Relaxed structures: GaP/In0.375Al0.3125Ga0.3125P on In0.375Al0.3125Ga0.3125P(110)

Each layer is strained to the substrate's lattice, and an alloy is one quasirandom cell.

Bulk GaP, strained in its (110) plane (GaP), relaxed in r2SCAN+rVV10:
{"group": "Imm2", "cell": {"a": 3.788, "b": 3.969, "c": 5.613}, "sites": [["Ga", "2b", 0, 0.5, 0.2527], ["P", "2a", 0, 0, 0.4973]]}

Bulk In0.375Al0.3125Ga0.3125P, strained in its (110) plane (5 Al, 5 Ga, 6 In and 16 P atoms), relaxed in r2SCAN+rVV10:
32
Lattice="7.938 0 0 0 11.226 0 0 0 7.9217" pbc="T T T"
P 5.859 4.076 0.993
P 2.085 4.302 0.991
Al 4.042 5.6 0.993
In 7.872 5.611 0.989
P 5.855 9.684 0.992
P 2.083 9.915 0.991
Al 4.04 11.213 0.994
In 7.868 11.223 0.989
P 4.082 1.318 2.98
In 2.021 2.806 3.007
Ga 5.922 2.8 3.007
P 4.079 6.935 2.981
In 2.019 8.42 3.009
Ga 5.923 8.409 3.009
P 7.834 1.431 3.064
P 7.835 7.042 3.064
Al 4.02 0.003 4.95
Ga 7.86 0.011 4.947
P 1.986 4.409 4.948
Ga 4.026 5.615 4.949
Ga 7.867 5.623 4.947
P 1.979 10.029 4.949
P 5.934 4.189 4.953
P 5.929 9.802 4.953
P 7.835 1.43 6.832
P 7.837 7.041 6.832
P 4.087 1.314 6.924
In 2.024 2.806 6.894
Al 5.924 2.798 6.902
P 4.085 6.931 6.923
In 2.022 8.42 6.892
Al 5.926 8.409 6.898

A superlattice of the two layers (10 Al, 42 Ga, 12 In and 64 P atoms), relaxed in r2SCAN:
128
Lattice="7.938 0 0 0 11.226 0 0 0 30.9935" pbc="T T T"
Ga 3.996 0.001 0.934
P 5.951 4.207 0.908
Ga 3.996 5.614 0.93
P 5.95 9.818 0.907
P 1.984 4.311 1.02
Ga 7.907 5.604 0.951
P 1.984 9.924 1.019
Ga 7.906 11.217 0.95
P 3.975 1.443 2.821
P 7.932 1.446 2.823
Ga 5.952 2.812 2.826
P 3.974 7.057 2.819
P 7.932 7.06 2.823
Ga 5.952 8.425 2.826
Ga 1.986 2.816 2.852
Ga 1.986 8.43 2.851
Ga 0.001 0.007 4.717
Ga 3.969 0.006 4.719
P 1.985 4.243 4.742
P 5.954 4.248 4.719
Ga 0.001 5.62 4.717
Ga 3.969 5.619 4.717
P 1.985 9.856 4.742
P 5.954 9.861 4.719
P 0 1.438 6.612
P 3.971 1.436 6.618
Ga 1.987 2.809 6.629
Ga 5.954 2.813 6.616
P 3.971 7.049 6.618
P 0 7.051 6.612
Ga 1.986 8.422 6.629
Ga 5.954 8.426 6.616
Ga 0.001 0.003 8.504
Ga 3.973 0.007 8.518
P 1.987 4.246 8.516
P 5.955 4.242 8.518
Ga 0.001 5.616 8.504
Ga 3.973 5.62 8.518
P 1.987 9.859 8.516
P 5.955 9.854 8.518
P 0.003 1.434 10.396
P 3.973 1.442 10.415
Ga 1.987 2.811 10.405
Ga 5.958 2.814 10.42
P 0.003 7.047 10.396
P 3.973 7.055 10.416
Ga 1.987 8.424 10.405
Ga 5.958 8.426 10.42
Ga 0.006 0.01 12.294
Ga 3.973 0.004 12.307
P 1.995 4.248 12.293
P 5.953 4.254 12.319
Ga 0.006 5.623 12.294
Ga 3.973 5.617 12.309
P 1.995 9.861 12.293
P 5.953 9.866 12.319
P 0.002 1.511 14.131
P 0.003 7.124 14.13
P 3.985 1.396 14.228
Ga 2.025 2.8 14.168
Ga 5.929 2.803 14.201
P 3.985 7.009 14.231
Ga 2.025 8.414 14.169
Ga 5.93 8.417 14.201
P 2.085 4.21 16.054
In 7.906 5.594 16.148
P 2.084 9.824 16.055
In 7.904 11.207 16.148
P 5.86 4.099 16.184
Al 4.005 5.585 16.157
P 5.859 9.71 16.184
Al 4.005 11.199 16.155
P 4.072 1.295 18.147
In 2.017 2.786 18.135
P 4.07 6.91 18.148
In 2.015 8.401 18.138
P 7.835 1.407 18.23
Ga 5.919 2.78 18.173
P 7.836 7.019 18.229
Ga 5.92 8.39 18.175
P 5.933 4.166 20.119
P 1.985 4.385 20.087
Ga 4.024 5.593 20.112
Ga 7.867 5.603 20.111
P 5.927 9.781 20.119
P 1.979 10.007 20.087
Al 4.017 11.208 20.113
Ga 7.859 11.216 20.112
P 7.833 1.409 21.999
In 2.022 2.788 22.043
P 7.836 7.021 21.998
In 2.021 8.403 22.041
P 4.084 1.296 22.082
Al 5.923 2.776 22.063
P 4.082 6.912 22.082
Al 5.925 8.387 22.059
P 5.858 4.058 24.068
P 2.084 4.28 24.068
Al 4.038 5.578 24.067
In 7.872 5.593 24.081
P 5.855 9.667 24.068
P 2.082 9.894 24.068
Al 4.037 11.192 24.068
In 7.868 11.205 24.081
P 4.08 1.295 26.052
In 2.02 2.785 26.089
Ga 5.92 2.779 26.078
P 4.078 6.911 26.051
In 2.019 8.401 26.092
Ga 5.921 8.389 26.08
P 7.831 1.411 26.162
P 7.833 7.024 26.162
P 5.94 4.16 28.02
P 1.981 4.386 28.036
Ga 4.027 5.595 28.02
Ga 7.865 5.603 28.048
P 5.933 9.774 28.022
P 1.975 10.007 28.037
Al 4.02 11.21 28.023
Ga 7.857 11.215 28.049
P 4.069 1.345 29.965
P 7.831 1.337 29.993
In 1.979 2.792 29.991
Al 5.952 2.785 29.977
P 7.832 6.948 29.993
P 4.067 6.958 29.964
In 1.978 8.405 29.989
Al 5.954 8.395 29.974
